Relaxed surfaces of Ba4SbAsO (I4mm)

Miller indices refer to the conventional cell with roughly a = 5.2 Å, c = 18.3 Å. A slab's termination, or an adsorbate's site, needn't be the most stable one. Unless it was free, the lattice is the bulk crystal's, which may come from another functional.

A (110) slab (2 As, 8 Ba, 2 O and 2 Sb atoms), relaxed in RPBE with the first 2 atoms held:
14
Lattice="7.4523 0 0 -3.7262 9.284 0 0 0 23.2523" pbc="T T F"
Ba 1.863 3.029 11.626
Ba 5.589 3.029 11.626
Ba 4.999 2.743 8.101
O -0.582 2.486 9.567
Sb 3.845 5.644 9.794
Ba 0.132 0.052 9.874
As 3.661 0.522 10.032
Ba 0.096 6.595 9.979
As -0.066 0.522 13.22
Ba 3.822 6.595 13.274
Ba 3.858 0.052 13.378
Sb 0.119 5.644 13.459
O 3.144 2.486 13.685
Ba 1.273 2.743 15.151

A (110) slab with N added as an adsorbate (2 As, 8 Ba, 1 N, 2 O and 2 Sb atoms, net moment 1 μB), relaxed in RPBE with the first 8 atoms held:
15
Lattice="7.4523 0 0 -3.7262 9.284 0 0 0 23.2523" pbc="T T F"
Ba 4.999 2.743 6.851
O -0.582 2.486 8.317
Sb 3.845 5.644 8.544
Ba 0.132 0.052 8.624
Ba 0.096 6.595 8.729
As 3.661 0.522 8.782
Ba 1.863 3.029 10.376
Ba 5.589 3.029 10.376
As -0.198 0.492 11.93
Sb 0.137 5.516 12.227
Ba -0.078 9.16 12.186
Ba 3.975 6.618 12.272
O 3.137 2.366 12.376
N -2.646 9.066 13.081
Ba 1.323 2.44 13.931

A (110) slab (4 As, 16 Ba, 4 O and 4 Sb atoms), relaxed in r2SCAN+rVV10 with the first 12 atoms held:
28
Lattice="7.2866 0 0 -3.6433 9.0943 0 0 0 30.3731" pbc="T T F"
Ba 3.643 0.012 13.365
As 0 0.634 13.365
O 3.643 2.598 13.365
Sb 0 5.56 13.365
Ba 3.643 6.477 13.365
Ba 1.822 2.977 15.187
Ba 5.465 2.977 15.187
Ba 0 0.012 17.008
As 3.643 0.634 17.008
O 0 2.598 17.008
Sb 3.643 5.56 17.008
Ba 0 6.477 17.008
Ba 5.156 2.715 8.136
O -0.284 2.471 9.639
Sb 3.792 5.526 9.742
Ba 0.088 6.412 9.907
As 3.77 0.474 9.968
Ba -3.587 9.063 10.026
Ba 1.886 2.927 11.203
Ba 5.523 3.017 11.698
Ba 1.879 3.017 18.675
Ba 5.529 2.927 19.17
Ba 0.056 9.063 20.347
As 0.126 0.474 20.406
Ba 3.731 6.412 20.466
Sb 0.148 5.526 20.632
O 3.359 2.471 20.734
Ba 1.513 2.715 22.237

A (103) slab (4 As, 16 Ba, 4 O and 4 Sb atoms), relaxed in r2SCAN+rVV10 with the first 11 atoms held:
28
Lattice="5.1524 0 0 -2.5762 11.9347 0 0 0 31.0589" pbc="T T F"
Ba 2.576 5.862 13.344
Ba 2.576 1.934 13.386
Ba 2.576 10.197 13.647
Sb 0 7.83 15.016
O 2.576 3.905 15.061
Ba 0 4.194 15.307
As 0 0.74 15.752
Ba 2.576 2.525 17.27
Ba 0 10.532 17.312
Ba 2.576 6.86 17.573
Sb 0 4.494 18.943
As 0 6.933 8.277
Ba 2.576 8.824 8.828
Ba 2.576 5.252 9.482
Ba 0 1.32 10.085
Sb 0 11.198 11.015
O 2.576 7.239 11.101
Ba 0 7.645 11.332
As 0 3.899 11.938
O 2.576 0.58 19.039
Ba 0 0.784 19.179
As 2.576 9.274 19.773
Ba 0 7.543 20.92
Ba 2.576 3.209 21.43
Ba 0 11.24 21.355
Sb 0 1.196 22.669
O 0 9.08 22.834
Ba 2.576 9.61 23.36

A (110) slab (6 As, 24 Ba, 6 O and 6 Sb atoms), relaxed in r2SCAN+rVV10 with the first 12 atoms held:
42
Lattice="7.2866 0 0 -3.6433 9.0943 0 0 0 37.6597" pbc="T T F"
Ba 0 0.012 17.008
As 3.643 0.634 17.008
O 0 2.598 17.008
Sb 3.643 5.56 17.008
Ba 0 6.477 17.008
Ba 1.822 2.977 18.83
Ba 5.465 2.977 18.83
Ba 3.643 0.012 20.652
As 0 0.634 20.652
O 3.643 2.598 20.652
Sb 0 5.56 20.652
Ba 3.643 6.477 20.652
Ba 5.182 2.695 8.148
O -0.281 2.449 9.663
Sb 3.822 5.512 9.74
Ba 0.076 6.424 9.942
As 3.786 0.472 9.997
Ba 3.658 9.025 10.097
Ba 1.898 2.93 11.127
Ba 5.543 3.011 11.733
O 3.579 2.665 13.321
Ba 3.579 0.046 13.41
As 0.016 0.588 13.409
Sb 0.038 5.576 13.393
Ba 3.628 6.383 13.436
Ba 1.766 2.994 15.08
Ba 5.413 2.944 15.25
Ba 1.769 2.944 22.409
Ba 5.409 2.994 22.58
Ba 7.223 0.046 24.249
Ba -0.015 6.383 24.224
As 3.659 0.588 24.251
O -0.064 2.665 24.338
Sb 3.682 5.576 24.266
Ba 1.899 3.011 25.927
Ba 5.542 2.93 26.533
Ba 0.015 9.025 27.562
As 0.143 0.472 27.662
Ba 3.72 6.424 27.718
Sb 0.179 5.512 27.92
O 3.363 2.449 27.997
Ba 1.539 2.695 29.511

A (102) slab (5 As, 20 Ba, 5 O and 5 Sb atoms), relaxed in r2SCAN+rVV10 with the first 14 atoms held:
35
Lattice="5.1524 0 0 0 20.9048 0 0 0 27.5235" pbc="T T F"
As 2.576 17.646 11.744
Sb 0 12.75 11.931
Ba 0 3.096 12.383
O 2.576 8.903 12.712
Ba 0 9.233 12.899
Ba 0 19.685 12.899
Ba 0 15.835 13.679
As 0 5.924 13.986
Sb 2.576 1.028 14.173
Ba 2.576 12.278 14.624
O 0 18.086 14.954
Ba 2.576 7.963 15.141
Ba 2.576 18.415 15.141
Ba 2.576 4.113 15.92
Ba 0 5.257 8.39
Ba 0 18.076 9.633
Sb 2.576 3.562 9.807
As 0 8.032 9.833
Ba 2.576 9.965 10.287
O 0 20.261 10.34
Ba 2.576 0.252 10.37
Ba 2.576 14.49 10.579
Ba 2.576 6.502 11.653
Sb 0 10.297 16.228
As 2.576 15.101 16.24
Ba 0 0.545 17.171
Ba 0 6.807 17.394
O 2.576 6.237 17.519
Ba 0 17.295 17.481
Ba 0 13.509 17.752
As 0 3.576 18.154
Sb 2.576 19.326 18.526
O 0 15.404 19.317
Ba 2.576 4.682 19.495
Ba 2.576 16.018 19.721

A (100) slab (4 As, 16 Ba, 4 O and 4 Sb atoms), relaxed in r2SCAN+rVV10 with the first 14 atoms held:
28
Lattice="5.1524 0 0 0 18.1885 0 0 0 23.5286" pbc="T T F"
As 2.576 0.634 10.476
Ba 0 2.977 10.476
Sb 2.576 5.56 10.476
Ba 2.576 9.106 10.476
O 2.576 11.693 10.476
Ba 0 12.071 10.476
Ba 2.576 15.571 10.476
Ba 0 0.012 13.052
O 0 2.598 13.052
Ba 2.576 2.977 13.052
Ba 0 6.477 13.052
As 0 9.728 13.052
Ba 2.576 12.071 13.052
Sb 0 14.655 13.052
Ba 2.576 2.86 7.845
Ba 2.576 11.994 7.79
O 0 2.358 7.916
Ba 0 6.661 8.248
As 0 9.653 8.336
Sb 0 14.61 8.258
Ba 0 18.034 8.35
As 2.576 0.559 15.192
Ba 2.576 8.94 15.179
Sb 2.576 5.515 15.27
Ba 2.576 15.755 15.28
O 2.576 11.452 15.613
Ba 0 2.9 15.739
Ba 0 11.954 15.684

A (211) slab (5 As, 20 Ba, 5 O and 5 Sb atoms), relaxed in r2SCAN+rVV10 with the first 13 atoms held:
35
Lattice="9.7969 0 0 -4.0646 10.7803 0 0 0 26.7899" pbc="T T F"
Ba 8.453 1.956 11.659
O 1.057 2.861 11.984
Ba -0.624 8.384 12.032
Ba 4.658 4.219 12.472
As 7.675 5.357 12.88
Ba 2.086 0.787 13.175
Sb 2.452 7.081 13.5
Ba 5.743 8.322 13.945
Ba 0.731 3.97 14.318
O -1.653 9.227 14.27
Ba 1.948 10.585 14.758
As 9.03 0.942 15.166
Ba -0.624 7.153 15.461
Ba 5.903 2.509 8.141
Ba -0.848 9.388 8.564
As -1.113 3.411 8.804
Sb 3.863 5.069 9.14
Ba 1.722 2.101 9.61
Ba 7.095 6.14 9.668
O -0.428 7.446 9.659
Ba 3.442 8.484 10.314
Ba 0.78 5.339 10.56
As -3.395 9.722 10.598
Sb 5.103 0.542 10.91
Sb 3.768 2.686 15.711
Ba 7.051 3.988 15.928
Ba 3.357 6.14 16.76
Ba -1.733 10.274 16.939
O -0.551 4.799 16.982
As 6.29 7.239 17.158
Ba 0.818 2.673 17.749
Sb 1.234 8.639 17.949
Ba 4.546 9.903 18.213
O 0.713 0.484 18.559
Ba -1.052 6.295 18.89

A (100) slab (6 As, 24 Ba, 6 O and 6 Sb atoms), relaxed in r2SCAN+rVV10 with the first 14 atoms held:
42
Lattice="5.1524 0 0 0 18.1885 0 0 0 28.681" pbc="T T F"
Ba 0 0.012 13.052
O 0 2.598 13.052
Ba 2.576 2.977 13.052
Ba 0 6.477 13.052
As 0 9.728 13.052
Ba 2.576 12.071 13.052
Sb 0 14.655 13.052
As 2.576 0.634 15.629
Ba 0 2.977 15.629
Sb 2.576 5.56 15.629
Ba 2.576 9.106 15.629
O 2.576 11.693 15.629
Ba 0 12.071 15.629
Ba 2.576 15.571 15.629
Ba 2.576 2.764 7.748
Ba 2.576 12.002 7.663
O 0 2.27 7.894
Ba 0 6.726 8.114
Sb 0 14.552 8.083
As 0 9.693 8.316
Ba 0 17.947 8.402
Sb 2.576 5.503 10.21
As 2.576 0.63 10.395
Ba 0 2.976 10.411
O 2.576 11.89 10.381
Ba 0 12.133 10.444
Ba 2.576 15.237 10.405
Ba 2.576 9.254 10.485
Ba 0 0.16 18.196
Ba 2.576 3.039 18.237
O 0 2.796 18.3
Ba 0 6.142 18.276
As 0 9.724 18.286
Ba 2.576 12.07 18.27
Sb 0 14.597 18.471
Ba 2.576 8.852 20.279
As 2.576 0.599 20.365
Sb 2.576 5.458 20.598
Ba 2.576 15.821 20.567
O 2.576 11.364 20.787
Ba 0 11.858 20.933
Ba 0 2.907 21.018

A (211) slab (8 As, 32 Ba, 8 O and 8 Sb atoms), relaxed in r2SCAN+rVV10 with the first 21 atoms held:
56
Lattice="9.7969 0 0 -4.0646 10.7803 0 0 0 33.6477" pbc="T T F"
Sb 2.452 7.081 13.5
Ba 5.743 8.322 13.945
Ba 0.731 3.97 14.318
O -1.653 9.227 14.27
Ba 1.948 10.585 14.758
As 9.03 0.942 15.166
Ba -0.624 7.153 15.461
Sb 3.807 2.667 15.786
Ba 7.098 3.907 16.231
O -0.298 4.813 16.556
Ba -1.978 10.336 16.604
Ba 3.303 6.17 17.044
As 6.321 7.308 17.452
Ba 0.731 2.738 17.747
Sb 1.097 9.033 18.072
Ba 4.388 10.273 18.517
O 1.057 0.399 18.842
Ba -0.624 5.921 18.89
Ba 4.658 1.756 19.33
As 7.675 2.894 19.738
Ba -1.978 9.104 20.033
Ba 5.813 2.509 8.173
Ba -0.884 9.36 8.638
As -1.232 3.42 8.879
Sb 3.814 5.08 9.133
Ba 1.566 2.069 9.526
O -0.472 7.433 9.749
Ba 7.025 6.156 9.816
Ba 3.408 8.512 10.32
Ba 0.761 5.316 10.554
As -3.42 9.675 10.654
Sb 5.079 0.529 10.955
Ba 8.318 2.084 11.809
O 1.077 2.866 11.874
Ba -0.566 8.332 12.143
Ba 4.488 4.164 12.489
Ba 2.063 0.779 13.045
As 7.589 5.329 13.041
Sb 2.493 4.603 20.256
Ba 5.802 6.02 20.803
Ba 0.666 1.443 21.162
O -1.496 6.833 21.207
Ba 1.824 8.074 21.599
As 4.862 9.351 21.999
Ba -0.602 4.664 22.235
Sb 3.714 0.254 22.586
Ba 7.017 1.506 22.783
Ba 3.377 3.702 23.541
O -0.61 2.329 23.83
As 6.294 4.841 23.944
Ba -1.68 7.827 23.856
Ba 0.804 0.256 24.636
Sb 1.236 6.12 24.792
Ba 4.519 7.486 25.003
O 6.424 8.828 25.396
Ba -1.101 3.84 25.711

A (110) slab (2 As, 8 Ba, 2 O and 2 Sb atoms), relaxed in RPBE with the first 8 atoms held:
14
Lattice="7.4523 0 0 -3.7262 9.284 0 0 0 23.2523" pbc="T T F"
Ba 4.999 2.743 6.851
O -0.582 2.486 8.317
Sb 3.845 5.644 8.544
Ba 0.132 0.052 8.624
Ba 0.096 6.595 8.729
As 3.661 0.522 8.782
Ba 1.863 3.029 10.376
Ba 5.589 3.029 10.376
As -0.058 0.527 11.969
Ba 3.834 6.594 12.02
Ba 3.858 0.049 12.129
Sb 0.107 5.646 12.206
O 3.155 2.49 12.427
Ba 1.29 2.765 13.897

A (110) slab (2 As, 8 Ba, 2 O and 2 Sb atoms), relaxed in RPBE with the first 8 atoms held:
14
Lattice="7.4523 0 0 -3.7262 9.284 0 0 0 23.2523" pbc="T T F"
Ba 4.999 2.743 6.851
O -0.582 2.486 8.317
Sb 3.845 5.644 8.544
Ba 0.132 0.052 8.624
Ba 0.096 6.595 8.729
As 3.661 0.522 8.782
Ba 1.863 3.029 10.376
Ba 5.589 3.029 10.376
As 0.155 0.528 11.951
Ba 3.755 6.601 12.013
Ba 3.629 0.029 12.154
Sb 0.044 5.607 12.198
O 4.288 2.409 12.543
Ba 6.221 2.713 13.894

A (101) slab (3 As, 12 Ba, 3 O and 3 Sb atoms), relaxed in r2SCAN+rVV10 with the first 7 atoms held:
21
Lattice="5.1524 0 0 -2.5762 9.4521 0 0 0 29.7181" pbc="T T F"
Ba 0 4.827 12.857
As 0 7.955 13.743
Ba 0 0.758 14.382
Sb 2.576 3.243 15.086
Ba 2.576 6.655 16.052
O 2.576 9.143 16.758
Ba 2.576 0.056 16.861
Ba 0 6.187 8.354
Ba 0 1.736 9.154
As 0 9.109 9.205
Sb 2.576 4.602 10.046
Ba 2.576 8.047 11.26
O 0 1.195 11.706
Ba 2.576 1.574 11.859
Ba 0 3.365 17.768
As 0 6.549 18.796
Ba 2.576 9.007 19.409
Sb 2.576 1.853 19.935
Ba 2.576 5.365 20.563
O 2.576 7.604 21.636
Ba 0 8.262 21.861

A (001) slab (2 As, 8 Ba, 2 O and 2 Sb atoms), relaxed in r2SCAN+rVV10 with the first 4 atoms held:
14
Lattice="5.1524 0 0 0 5.1524 0 0 0 31.3596" pbc="T T F"
Sb 2.576 2.576 13.449
Ba 0 0 14.365
Ba 2.576 2.576 16.994
As 0 0 17.617
Ba 0 0 7.843
As 2.576 2.576 8.565
O 0 0 10.323
Ba 2.576 0 10.77
Ba 0 2.576 10.77
Ba 2.576 0 20.049
Ba 0 2.576 20.049
O 2.576 2.576 20.354
Sb 0 0 22.543
Ba 2.576 2.576 23.068

A (001) slab (3 As, 12 Ba, 3 O and 3 Sb atoms), relaxed in r2SCAN+rVV10 with the first 3 atoms held:
21
Lattice="5.1524 0 0 0 5.1524 0 0 0 40.4539" pbc="T T F"
O 2.576 2.576 19.581
Ba 2.576 0 19.96
Ba 0 2.576 19.96
Ba 0 0 7.877
As 2.576 2.576 8.592
O 0 0 10.366
Ba 2.576 0 10.804
Ba 0 2.576 10.804
Sb 2.576 2.576 13.497
Ba 0 0 14.356
Ba 2.576 2.576 16.978
As 0 0 17.691
Sb 0 0 22.618
Ba 2.576 2.576 23.414
Ba 0 0 26.032
As 2.576 2.576 26.677
Ba 2.576 0 29.101
Ba 0 2.576 29.101
O 0 0 29.415
Sb 2.576 2.576 31.593
Ba 0 0 32.12

A (103) slab (4 As, 16 Ba, 4 O and 4 Sb atoms), relaxed in r2SCAN+rVV10 with the first 11 atoms held:
28
Lattice="5.1524 0 0 -2.5762 11.9347 0 0 0 31.4619" pbc="T T F"
Sb 2.576 2.569 13.456
O 2.576 10.578 13.501
Ba 0 10.867 13.747
As 0 7.413 14.192
Ba 2.576 9.198 15.71
Ba 2.576 5.27 15.752
Ba 0 1.599 16.013
O 2.576 7.242 17.427
Sb 0 11.167 17.382
Ba 0 7.53 17.673
As 0 4.076 18.118
Ba 2.576 11.397 8.361
Ba 0 7.592 8.544
O 0 1.574 9.438
Ba 2.576 2.416 9.509
Sb 2.576 5.837 9.73
As 0 10.517 10.179
Ba 0 0.662 11.856
Ba 2.576 8.489 12.012
Ba 0 4.883 12.177
Ba 2.576 2.048 19.496
Ba 2.576 5.929 19.753
Ba 2.576 10.164 20.124
Sb 0 7.863 21.1
As 0 1.003 21.602
O 2.576 3.716 21.592
Ba 0 4.286 21.644
Ba 2.576 1.732 23.149

A (213) slab (5 As, 20 Ba, 5 O and 5 Sb atoms), relaxed in r2SCAN+rVV10 with the first 14 atoms held:
35
Lattice="9.7969 0 0 1.3549 11.4411 0 0 0 27.3455" pbc="T T F"
Ba 2.086 11.355 12.041
Ba 8.453 9.44 12.065
Ba 4.658 1.769 12.208
Sb 3.807 5.35 12.959
O 10.854 9.156 12.984
Ba 0.731 3.394 13.118
As 7.675 1.411 13.363
Ba 7.098 4.96 14.219
Ba 10.528 6.874 14.195
Ba 4.658 8.73 14.362
Sb 2.452 0.87 15.113
O 9.499 4.676 15.138
Ba 10.528 10.355 15.272
As 7.675 8.372 15.517
Ba 7.365 10.968 8.207
Ba 1.963 0.597 8.706
Sb 5.027 2.774 8.781
As 10.204 10.658 9.34
Ba 2.158 4.307 9.892
Ba 8.291 2.454 10.201
Ba 6.05 6.119 10.256
O 1.169 2.184 10.514
Sb 5.096 9.671 10.596
Ba 1.816 8.026 10.76
As 9.119 5.802 11.125
Ba 5.785 0.61 16.281
Ba 3.355 4.275 16.295
Ba 9.058 2.366 16.581
Sb 2.442 7.673 17.128
O 8.028 0.149 17.173
As 6.316 4.012 17.24
Ba 9.104 5.991 17.562
Ba 5.824 7.23 18.266
Ba 9.512 9.535 18.717
O 8.061 7.683 19.01

A (109) slab (6 As, 24 Ba, 6 O and 6 Sb atoms), relaxed in r2SCAN+rVV10 with the first 16 atoms held:
42
Lattice="5.1524 0 0 -2.5762 24.9055 0 0 0 26.4478" pbc="T T F"
Ba 0 2.01 11.022
As 2.576 18.864 11.663
Ba 0 16.239 12.024
Ba 0 24.517 11.963
Ba 2.576 8.084 12.399
Sb 0 5.351 12.486
O 0 21.98 12.551
Ba 2.576 22.118 12.904
As 2.576 14.068 13.544
Ba 0 19.72 13.844
Ba 0 11.442 13.906
Ba 2.576 3.288 14.28
Sb 0 0.555 14.368
O 0 17.184 14.432
Ba 2.576 17.322 14.785
As 2.576 9.271 15.426
As 0 3.427 8.2
Ba 2.576 1.06 8.266
Ba 2.576 9.434 8.561
Ba 2.576 17.132 8.757
Sb 0 14.98 8.864
Ba 0 6.68 9.315
O 2.576 7.261 9.45
Ba 2.576 4.41 9.864
As 2.576 23.605 9.939
Ba 0 21.203 10.15
Ba 2.576 13.037 10.427
Sb 0 10.189 10.605
O 2.576 1.857 10.655
Ba 0 6.638 15.773
Ba 0 15 15.852
Ba 0 23.183 15.964
O 0 12.295 16.299
Sb 2.576 20.761 16.303
Ba 2.576 12.764 16.567
As 2.576 4.344 17.216
Ba 0 2.489 17.434
Ba 0 10.026 17.457
Sb 2.576 16.097 17.973
Ba 0 18.482 17.997
O 0 7.632 18.146
Ba 2.576 7.135 18.577

A (219) slab (7 As, 28 Ba, 7 O and 7 Sb atoms), relaxed in r2SCAN+rVV10 with the first 19 atoms held:
49
Lattice="11.5211 0 0 -3.4563 13.7921 0 0 0 27.1528" pbc="T T F"
Ba 4.608 2.659 11.533
Sb 8.065 4.129 11.604
O 6.913 8.681 11.656
Ba 1.152 8.431 11.941
As 5.761 12.575 12.458
Ba 1.152 0.059 12.75
Ba 4.608 9.297 12.7
Ba 0 4.391 13.053
Sb 3.456 5.861 13.123
O 2.304 10.413 13.175
Ba 8.065 10.163 13.46
As 4.608 0.515 13.977
Ba 0 11.029 14.22
Ba 8.065 1.791 14.269
Ba 6.913 6.123 14.572
Sb -1.152 7.594 14.643
O -2.304 12.145 14.695
Ba 3.456 11.896 14.979
As 0 2.247 15.497
As 8.376 7.778 8.234
Ba -0.181 9.056 8.461
Ba 10.033 5.142 8.757
As 3.347 9.071 9.616
Ba 2.251 5.881 9.684
Ba 7.129 10.401 9.726
O 0.032 6.843 9.915
Ba 5.913 6.91 10.057
Sb 1.132 2.625 10.159
Ba 9.563 1.241 10.4
As -1.119 10.779 11.042
Ba 2.288 11.926 11.184
Ba 9.262 7.552 11.335
Ba 3.629 3.272 15.67
Ba 6.91 12.933 15.734
Ba 2.341 8.033 15.984
Sb 5.795 9.264 16.084
As 7.044 3.647 16.632
Ba -1.171 13.541 16.626
O 4.54 13.375 16.882
Ba 10.139 4.812 17.088
Ba 5.671 0.793 17.53
Sb 1.206 10.907 17.542
O 3.36 1.811 17.633
Ba -2.306 9.806 17.578
Ba 9.26 1.609 18.418
Ba 4.719 11.385 18.525
O -0.67 3.384 18.878
Sb 7.961 12.7 19.062
Ba 1.394 2.232 19.2

A (314) slab (7 As, 28 Ba, 7 O and 7 Sb atoms), relaxed in r2SCAN+rVV10 with the first 22 atoms held:
49
Lattice="9.7969 0 0 2.7097 16.0664 0 0 0 28.2962" pbc="T T F"
Ba 9.808 13.217 11.854
As 9.03 5.086 12.064
Ba 2.086 7.084 12.088
Ba 3.441 15.117 12.088
Sb 5.162 9.043 12.192
Ba 4.658 0.867 12.501
O 2.412 12.812 12.727
Ba 8.453 8.488 13.388
As 7.675 0.358 13.598
Ba 0.731 2.355 13.622
Ba 2.086 10.388 13.622
Sb 3.807 4.315 13.726
Ba 6.012 12.205 14.035
O 10.854 8.083 14.261
Ba 7.098 3.76 14.922
As 9.03 11.696 15.132
Ba 10.528 5.66 15.156
Ba 11.883 13.693 15.156
Sb 5.162 15.653 15.26
Ba 4.658 7.476 15.569
O 9.499 3.355 15.795
Ba 8.453 15.098 16.456
Ba 8.695 15.285 8.262
Ba 1.907 0.16 8.869
Sb 4.991 2.366 9.255
As 11.534 14.783 9.315
Ba 7.347 10.393 9.831
Ba 3.088 11.77 10.319
Ba 2.09 3.699 10.498
Sb 6.421 13.717 10.472
Ba 8.253 1.818 10.625
As 10.209 9.96 10.843
O 1.112 1.541 10.86
Ba 6.052 5.493 11.157
As 7.695 7.003 16.582
Sb 3.867 10.892 16.648
Ba 10.738 8.909 16.765
Ba 8.988 0.823 16.876
Ba 3.361 2.76 16.886
O 10.7 14.535 17.264
Ba 7.268 10.186 17.538
As 6.32 2.406 17.819
Sb 2.429 6.005 18.223
Ba 10.793 12.222 18.33
Ba 9.098 4.32 18.359
O 9.434 10.05 18.723
Ba 5.818 5.458 19.214
O 8.054 5.854 20.008
Ba 9.494 7.71 19.962

A (110) slab (3 As, 12 Ba, 3 O and 3 Sb atoms), relaxed in r2SCAN+rVV10:
21
Lattice="7.2866 0 0 -3.6433 9.0943 0 0 0 26.7299" pbc="T T F"
Ba 5.147 2.772 8.13
O -0.314 2.532 9.656
Sb 3.833 5.584 9.746
Ba 0.12 6.497 9.916
Ba 0.101 0.034 10.036
As 3.757 0.558 9.978
Ba 1.872 3.036 11.286
Ba 5.52 3.051 11.676
Ba 3.56 0.132 13.365
As 0.078 0.651 13.365
O 3.516 2.793 13.365
Sb 0.122 5.615 13.365
Ba 3.659 6.391 13.365
Ba 5.52 3.051 15.054
Ba 1.872 3.036 15.444
Ba 0.101 0.034 16.694
As 3.757 0.558 16.752
Ba 0.12 6.497 16.814
Sb 3.833 5.584 16.984
O -0.314 2.532 17.074
Ba 5.147 2.772 18.6

A (110) slab with CO added as an adsorbate (3 As, 12 Ba, 1 C, 4 O and 3 Sb atoms), relaxed in r2SCAN+rVV10 with the first 13 atoms held:
23
Lattice="7.2866 0 0 -3.6433 9.0943 0 0 0 26.7299" pbc="T T F"
Ba 5.147 2.772 6.88
O -0.314 2.532 8.406
Sb 3.833 5.584 8.496
As 3.757 0.558 8.728
Ba 0.12 6.497 8.666
Ba 0.101 0.034 8.786
Ba 1.872 3.036 10.036
Ba 5.52 3.051 10.426
Ba 3.56 0.132 12.115
As 0.078 0.651 12.115
O 3.516 2.793 12.115
Sb 0.122 5.615 12.115
Ba 3.659 6.391 12.115
Ba 1.771 3.074 13.845
Ba 5.343 2.97 14.003
As 3.629 0.571 15.531
Sb 3.767 5.645 15.614
Ba 0.202 0.052 15.682
Ba 0.132 6.31 15.75
O -0.222 2.803 15.865
C 0.58 2.829 16.899
O 0.807 3.979 17.408
Ba 3.243 2.933 17.671

A (110) slab with CO added as an adsorbate (3 As, 12 Ba, 1 C, 4 O and 3 Sb atoms), relaxed in r2SCAN+rVV10 with the first 13 atoms held:
23
Lattice="7.2866 0 0 -3.6433 9.0943 0 0 0 26.7299" pbc="T T F"
Ba 5.147 2.772 6.88
O -0.314 2.532 8.406
Sb 3.833 5.584 8.496
As 3.757 0.558 8.728
Ba 0.12 6.497 8.666
Ba 0.101 0.034 8.786
Ba 1.872 3.036 10.036
Ba 5.52 3.051 10.426
Ba 3.56 0.132 12.115
As 0.078 0.651 12.115
O 3.516 2.793 12.115
Sb 0.122 5.615 12.115
Ba 3.659 6.391 12.115
Ba 5.442 3.03 13.873
Ba 1.854 3.046 14.034
As 3.776 0.49 15.409
Ba 0.09 0.018 15.576
Sb 3.74 5.657 15.592
Ba 0.077 6.404 15.629
O -0.388 2.807 15.956
C 0.036 2.851 17.232
O 1.295 2.707 17.358
Ba 3.998 2.821 17.547

A (110) slab with CO added as an adsorbate (3 As, 12 Ba, 1 C, 4 O and 3 Sb atoms), relaxed in r2SCAN+rVV10 with the first 13 atoms held:
23
Lattice="7.2866 0 0 -3.6433 9.0943 0 0 0 26.7299" pbc="T T F"
Ba 5.147 2.772 6.88
O -0.314 2.532 8.406
Sb 3.833 5.584 8.496
As 3.757 0.558 8.728
Ba 0.12 6.497 8.666
Ba 0.101 0.034 8.786
Ba 1.872 3.036 10.036
Ba 5.52 3.051 10.426
Ba 3.56 0.132 12.115
As 0.078 0.651 12.115
O 3.516 2.793 12.115
Sb 0.122 5.615 12.115
Ba 3.659 6.391 12.115
Ba 5.537 3.068 13.802
Ba 1.865 3.103 14.142
Ba 0.187 0.039 15.528
As 3.691 0.581 15.476
Sb 3.842 5.581 15.686
Ba 0.138 6.469 15.672
O -0.308 2.536 15.807
C 1.158 8.567 17.19
Ba 5.19 2.77 17.388
O 5.571 0.131 17.857

A (110) slab (3 As, 12 Ba, 3 O and 3 Sb atoms), relaxed in r2SCAN+rVV10 with the first 13 atoms held:
21
Lattice="7.2866 0 0 -3.6433 9.0943 0 0 0 26.7299" pbc="T T F"
Ba 5.147 2.772 6.88
O -0.314 2.532 8.406
Sb 3.833 5.584 8.496
As 3.757 0.558 8.728
Ba 0.12 6.497 8.666
Ba 0.101 0.034 8.786
Ba 1.872 3.036 10.036
Ba 5.52 3.051 10.426
Ba 3.56 0.132 12.115
As 0.078 0.651 12.115
O 3.516 2.793 12.115
Sb 0.122 5.615 12.115
Ba 3.659 6.391 12.115
Ba 1.724 3.085 13.769
Ba 5.383 2.97 14.412
Ba 3.625 9.075 15.415
As 3.503 0.531 15.539
Ba -0.05 6.482 15.565
Sb 3.505 5.564 15.789
O 0.224 2.493 15.873
Ba 2.078 2.757 17.358

A (110) slab (4 As, 16 Ba, 4 O and 4 Sb atoms), relaxed in r2SCAN+rVV10 with the first 14 atoms held:
28
Lattice="7.2866 0 0 -3.6433 9.0943 0 0 0 28.5515" pbc="T T F"
Ba 1.822 2.977 11.543
Ba 5.465 2.977 11.543
Ba 3.643 0.012 13.365
As 0 0.634 13.365
O 3.643 2.598 13.365
Sb 0 5.56 13.365
Ba 3.643 6.477 13.365
Ba 1.822 2.977 15.187
Ba 5.465 2.977 15.187
Ba 0 0.012 17.008
As 3.643 0.634 17.008
O 0 2.598 17.008
Sb 3.643 5.56 17.008
Ba 0 6.477 17.008
Ba 1.863 2.807 7.871
Ba 5.423 2.807 7.871
O 0 2.431 9.38
Sb 3.643 5.41 9.563
As 3.643 0.685 9.703
Ba 0 6.541 9.864
Ba 3.643 8.958 10.066
Ba 1.708 2.982 19.073
Ba 5.579 2.982 19.073
As 0 0.25 20.241
O 3.643 2.608 20.415
Sb 0 5.802 20.404
Ba 3.643 6.173 20.567
Ba 3.643 0.215 20.768
